Relaxed point defects in CuBS2 (I-42d)

Each is one defect in a periodic cell, named by the atoms that it adds and removes. Nearby atoms may have rearranged, and its site needn't be the most stable one. Unless it was free, the lattice is the bulk crystal's, which may come from another functional.

Sn in place of one B atom (B15Cu16S32Sn, charge +1), relaxed in r2SCAN:
64
Lattice="-9.976 0 0 0 -9.976 0 -4.988 -4.988 9.0416" pbc="T T T"
Cu -9.971 -9.977 0.007
B -7.487 -7.514 0.024
B -2.482 -2.463 0.023
S -8.436 -8.771 1.145
S -3.573 -8.684 1.083
S -6.491 -6.24 1.112
S -1.547 -6.199 1.078
S -8.423 -3.766 1.081
S -3.479 -3.725 1.116
S -6.407 -1.291 1.078
S -1.537 -1.198 1.145
B -7.365 -10.032 2.175
B -2.617 -9.928 2.174
Cu -9.949 -7.424 2.152
B -7.465 -4.998 2.238
B -2.508 -4.985 2.237
Cu -10.019 -2.565 2.158
Cu -5.03 -7.461 2.289
Cu -4.966 -2.521 2.284
S -8.496 -11.206 3.166
S -11.474 -8.75 3.159
S -3.752 -10.942 3.394
S -6.235 -9.022 3.393
S -8.737 -5.968 3.359
S -3.763 -5.95 3.379
S -11.228 -4.017 3.364
S -6.226 -4.032 3.381
Cu -7.401 -7.405 4.441
Sn -9.981 -9.969 4.52
B -4.988 -9.981 4.536
B -9.975 -4.994 4.509
B -4.987 -4.991 4.521
Cu -2.569 -2.564 4.452
Cu -2.572 -7.394 4.577
Cu -7.406 -2.571 4.578
S -10.935 -6.231 5.647
S -9.013 -3.745 5.648
S -5.962 -11.226 5.679
S -4.011 -8.725 5.678
S -5.948 -6.224 5.656
S -4.026 -3.749 5.659
S -11.195 -11.466 5.884
S -8.746 -8.486 5.881
Cu -12.495 -5.019 6.743
Cu -7.46 -4.961 6.739
B -4.992 -12.49 6.808
B -4.979 -7.469 6.806
B -10.019 -12.595 6.873
Cu -7.424 -10.02 6.87
Cu -12.536 -9.945 6.869
B -9.92 -7.364 6.87
S -6.252 -13.464 7.927
S -8.771 -11.521 7.899
S -11.182 -8.439 7.892
S -13.702 -6.497 7.924
S -11.268 -13.546 7.963
S -13.746 -11.531 7.96
S -6.212 -8.426 7.956
S -8.682 -6.404 7.963
B -7.51 -12.466 9.023
Cu -9.968 -9.967 9.012
Cu -4.981 -9.968 9.028
B -12.436 -7.495 9.021
Cu -9.976 -4.986 9.036

Sn in place of one B atom (B15Cu16S32Sn, charge -1), relaxed in r2SCAN:
64
Lattice="-9.976 0 0 0 -9.976 0 -4.988 -4.988 9.0416" pbc="T T T"
B -7.5 -7.509 0.035
B -2.515 -7.478 0.041
B -2.505 -2.42 0.023
Cu -4.903 -9.855 0.117
S -8.366 -3.829 0.996
S -6.337 -1.292 1.008
S -8.435 -8.757 1.139
S -6.47 -6.252 1.123
S -1.516 -6.232 1.138
S -3.481 -3.736 1.114
S -1.535 -1.202 1.143
S -3.471 -8.667 1.231
Cu -10.097 -2.74 1.982
B -7.382 -10.114 2.084
B -7.458 -5.005 2.222
B -2.489 -9.914 2.315
Cu -10 -7.548 2.292
B -2.516 -5.012 2.251
Cu -4.959 -2.525 2.29
Cu -5.065 -7.495 2.351
S -8.553 -11.319 2.792
S -8.755 -5.947 3.329
S -11.253 -4.014 3.349
S -3.758 -10.945 3.412
S -6.284 -9.082 3.401
S -11.221 -9.037 3.425
S -3.74 -5.987 3.418
S -6.221 -4.037 3.383
Cu -7.353 -7.36 4.371
Cu -2.599 -2.589 4.434
Cu -12.421 -7.5 4.534
B -9.989 -4.968 4.507
B -4.981 -5.001 4.53
Cu -7.45 -2.496 4.464
B -4.994 -9.99 4.555
Sn -9.341 -10.379 4.912
S -9.034 -3.711 5.63
S -5.977 -11.225 5.69
S -4.019 -8.717 5.672
S -5.955 -6.205 5.662
S -10.988 -6.13 5.661
S -4.044 -3.743 5.666
S -11.295 -11.513 5.898
S -8.766 -8.183 5.876
Cu -7.483 -4.925 6.737
B -5.002 -12.476 6.813
B -4.988 -7.468 6.799
Cu -12.536 -4.963 6.789
B -10.124 -12.602 6.886
Cu -7.519 -9.998 6.883
Cu -12.515 -9.916 6.86
B -9.905 -7.194 6.871
S -11.15 -8.392 7.843
S -6.264 -13.451 7.936
S -6.241 -8.409 7.944
S -13.703 -6.5 7.923
S -11.268 -13.571 8.034
S -13.76 -11.519 7.97
S -8.794 -11.548 7.958
S -8.697 -6.297 8.033
Cu -14.96 -14.946 9.038
Cu -5.045 -9.956 9.034
Cu -9.986 -9.942 8.993
B -12.387 -7.495 8.989

Sn in place of one B atom (B15Cu16S32Sn, atomic moments summing to 0.7 μB), relaxed in r2SCAN:
64
Lattice="-9.976 0 0 0 -9.976 0 -4.988 -4.988 9.0416" pbc="T T T"
B -7.507 -7.521 0.029
B -2.529 -7.474 0.002
B -2.495 -2.443 0.019
Cu -4.931 -9.911 0.06
S -8.391 -3.795 1.023
S -6.362 -1.296 1.026
S -8.442 -8.772 1.145
S -6.488 -6.246 1.107
S -1.542 -6.22 1.106
S -3.485 -3.732 1.108
S -1.537 -1.201 1.142
S -3.518 -8.671 1.164
B -7.361 -10.079 2.117
Cu -10.049 -2.647 2.06
B -2.552 -9.922 2.247
Cu -9.984 -7.491 2.221
B -7.462 -4.996 2.221
B -2.519 -4.998 2.238
Cu -5.05 -7.467 2.307
Cu -4.964 -2.528 2.284
S -8.484 -11.296 2.96
S -11.337 -8.906 3.315
S -8.754 -5.947 3.329
S -11.244 -4.012 3.344
S -3.763 -10.944 3.4
S -6.26 -9.053 3.381
S -3.756 -5.966 3.398
S -6.228 -4.034 3.382
Cu -7.358 -7.361 4.366
Cu -2.603 -2.592 4.423
B -5.001 -9.983 4.537
B -9.984 -4.973 4.5
B -4.991 -4.995 4.524
Cu -7.43 -2.529 4.539
Cu -2.515 -7.44 4.555
Sn -9.712 -10.198 4.732
S -9.043 -3.709 5.632
S -5.992 -11.211 5.683
S -4.029 -8.714 5.666
S -10.956 -6.176 5.65
S -5.961 -6.207 5.658
S -4.051 -3.744 5.663
S -11.337 -11.527 5.935
S -8.726 -8.293 5.86
Cu -7.49 -4.933 6.728
B -5.018 -12.48 6.81
Cu -7.541 -9.998 6.821
B -4.997 -7.468 6.799
Cu -12.523 -4.996 6.753
B -10.106 -12.6 6.881
Cu -12.571 -9.917 6.886
B -9.904 -7.279 6.866
S -6.272 -13.458 7.927
S -8.803 -11.534 7.91
S -11.164 -8.415 7.852
S -6.238 -8.423 7.944
S -13.71 -6.5 7.917
S -11.279 -13.577 8.011
S -13.781 -11.532 7.98
S -8.691 -6.346 7.998
Cu -4.989 -14.955 9.039
Cu -9.982 -9.955 8.995
Cu -5.029 -9.952 9.037
B -12.408 -7.493 8.991

Sn in place of one B atom (B15Cu16S32Sn, charge +1), relaxed in HSE06:
64
Lattice="-9.976 0 0 0 -9.976 0 -4.988 -4.988 9.0416" pbc="T T T"
Cu -9.97 -9.973 0.001
B -7.483 -7.515 0.021
B -2.486 -2.463 0.021
S -8.41 -8.774 1.14
S -3.551 -8.686 1.081
S -6.514 -6.245 1.117
S -1.573 -6.205 1.078
S -8.4 -3.764 1.082
S -3.457 -3.724 1.119
S -6.427 -1.291 1.073
S -1.561 -1.196 1.138
Cu -9.936 -7.415 2.14
Cu -10.026 -2.569 2.145
B -7.361 -10.03 2.17
B -2.616 -9.931 2.17
B -7.463 -4.997 2.239
B -2.508 -4.986 2.238
Cu -5.022 -7.464 2.289
Cu -4.968 -2.521 2.285
S -8.503 -11.184 3.156
S -11.463 -8.771 3.154
S -3.75 -10.919 3.392
S -6.235 -9.045 3.392
S -8.733 -5.943 3.361
S -3.758 -5.931 3.38
S -11.226 -4.041 3.364
S -6.228 -4.049 3.384
Cu -7.4 -7.409 4.44
Cu -2.567 -2.563 4.439
Sn -9.979 -9.969 4.52
B -4.986 -9.98 4.533
B -9.973 -4.991 4.509
B -4.986 -4.991 4.521
Cu -2.565 -7.396 4.588
Cu -7.406 -2.568 4.588
S -10.91 -6.23 5.648
S -9.036 -3.74 5.646
S -5.937 -11.223 5.679
S -4.035 -8.726 5.674
S -5.928 -6.225 5.657
S -4.045 -3.747 5.655
S -11.178 -11.456 5.891
S -8.77 -8.494 5.889
Cu -12.495 -5.019 6.739
Cu -7.462 -4.964 6.737
B -4.991 -12.49 6.804
B -4.981 -7.47 6.803
B -10.02 -12.596 6.874
Cu -7.421 -10.031 6.883
Cu -12.548 -9.936 6.885
B -9.923 -7.361 6.874
S -6.254 -13.44 7.92
S -8.78 -11.545 7.909
S -11.181 -8.414 7.897
S -13.704 -6.519 7.921
S -11.269 -13.529 7.963
S -13.746 -11.554 7.962
S -6.216 -8.405 7.954
S -8.685 -6.421 7.968
B -7.511 -12.471 9.023
Cu -9.974 -9.97 9.027
Cu -4.985 -9.97 9.035
B -12.438 -7.491 9.02
Cu -9.976 -4.986 9.039

Sn in place of one B atom (B15Cu16S32Sn, atomic moments summing to 0.7 μB), loosely relaxed in HSE06:
64
Lattice="-9.976 0 0 0 -9.976 0 -4.988 -4.988 9.0416" pbc="T T T"
B -7.502 -7.52 0.027
B -2.528 -7.474 0.004
B -2.5 -2.441 0.015
Cu -4.924 -9.903 0.075
S -8.368 -3.794 1.02
S -6.379 -1.295 1.016
S -8.415 -8.773 1.141
S -6.51 -6.252 1.114
S -1.56 -6.219 1.106
S -3.465 -3.73 1.107
S -1.564 -1.199 1.138
S -3.494 -8.664 1.174
Cu -10.067 -2.66 2.039
B -7.356 -10.077 2.107
B -2.552 -9.928 2.246
Cu -9.977 -7.49 2.217
B -7.465 -4.997 2.222
B -2.52 -4.996 2.236
Cu -5.049 -7.475 2.323
Cu -4.969 -2.527 2.283
S -8.496 -11.285 2.929
S -11.32 -8.942 3.313
S -8.756 -5.923 3.332
S -11.246 -4.033 3.347
S -3.763 -10.922 3.4
S -6.269 -9.081 3.387
S -3.751 -5.945 3.398
S -6.233 -4.054 3.382
Cu -7.371 -7.373 4.369
Cu -2.598 -2.586 4.424
B -5.003 -9.984 4.538
B -9.986 -4.968 4.501
B -4.992 -4.995 4.523
Cu -7.434 -2.521 4.533
Cu -12.477 -7.451 4.551
Sn -9.692 -10.215 4.728
S -9.064 -3.702 5.627
S -5.972 -11.209 5.686
S -4.05 -8.713 5.661
S -10.938 -6.169 5.653
S -5.943 -6.214 5.654
S -4.074 -3.738 5.659
S -11.308 -11.516 5.947
S -8.756 -8.309 5.874
Cu -7.489 -4.936 6.715
B -5.02 -12.478 6.808
Cu -7.53 -10.002 6.845
B -4.997 -7.468 6.795
Cu -12.527 -4.984 6.753
B -10.1 -12.606 6.888
Cu -12.568 -9.906 6.89
B -9.911 -7.269 6.872
S -6.276 -13.436 7.923
S -8.809 -11.557 7.919
S -11.163 -8.386 7.854
S -6.239 -8.399 7.944
S -13.712 -6.52 7.913
S -11.275 -13.562 8.018
S -13.773 -11.553 7.975
S -8.694 -6.357 8.001
Cu -4.991 -14.953 9.04
Cu -9.991 -9.953 9
Cu -5.025 -9.958 9.033
B -12.412 -7.489 8.988

Sn in place of one B atom (B15Cu16S32Sn, charge -1), loosely relaxed in HSE06:
64
Lattice="-9.976 0 0 0 -9.976 0 -4.988 -4.988 9.0416" pbc="T T T"
Cu -9.976 -9.958 0.005
B -7.496 -7.51 0.031
B -2.512 -7.476 0.043
B -2.509 -2.417 0.021
Cu -4.897 -9.843 0.135
S -8.341 -3.831 0.991
S -6.359 -1.289 1.004
S -8.412 -8.756 1.14
S -6.492 -6.256 1.121
S -1.534 -6.228 1.138
S -3.459 -3.732 1.113
S -1.561 -1.199 1.145
S -3.442 -8.658 1.244
Cu -10.108 -2.757 1.954
B -7.378 -10.109 2.08
B -7.459 -5.012 2.222
B -2.518 -5.007 2.25
B -2.487 -9.92 2.318
Cu -10 -7.553 2.292
Cu -4.961 -2.522 2.289
Cu -5.066 -7.501 2.351
S -8.57 -11.306 2.764
S -8.76 -5.926 3.331
S -3.758 -10.922 3.414
S -11.209 -9.073 3.429
S -6.293 -9.11 3.408
S -3.739 -5.965 3.415
S -6.222 -4.064 3.379
S -11.255 -4.031 3.353
Cu -7.37 -7.378 4.38
Cu -2.588 -2.576 4.443
Cu -7.444 -2.498 4.448
Cu -12.406 -7.508 4.519
B -9.99 -4.963 4.507
B -4.98 -5.002 4.528
B -4.997 -9.988 4.555
Sn -9.313 -10.399 4.906
S -9.053 -3.702 5.625
S -5.957 -11.223 5.691
S -4.043 -8.709 5.663
S -5.938 -6.21 5.659
S -10.967 -6.127 5.662
S -4.066 -3.739 5.662
S -11.261 -11.494 5.913
S -8.796 -8.209 5.897
Cu -7.478 -4.93 6.725
B -5.004 -12.477 6.811
B -4.989 -7.465 6.797
Cu -12.538 -4.961 6.779
B -10.112 -12.604 6.89
Cu -7.512 -10.007 6.907
Cu -12.522 -9.897 6.86
B -9.917 -7.187 6.884
S -11.154 -8.362 7.844
S -6.265 -13.429 7.936
S -6.242 -8.383 7.945
S -13.707 -6.52 7.924
S -11.266 -13.556 8.035
S -8.801 -11.573 7.967
S -13.754 -11.541 7.965
S -8.7 -6.309 8.037
Cu -5.044 -9.962 9.03
Cu -9.994 -9.935 8.992
B -12.391 -7.489 8.99
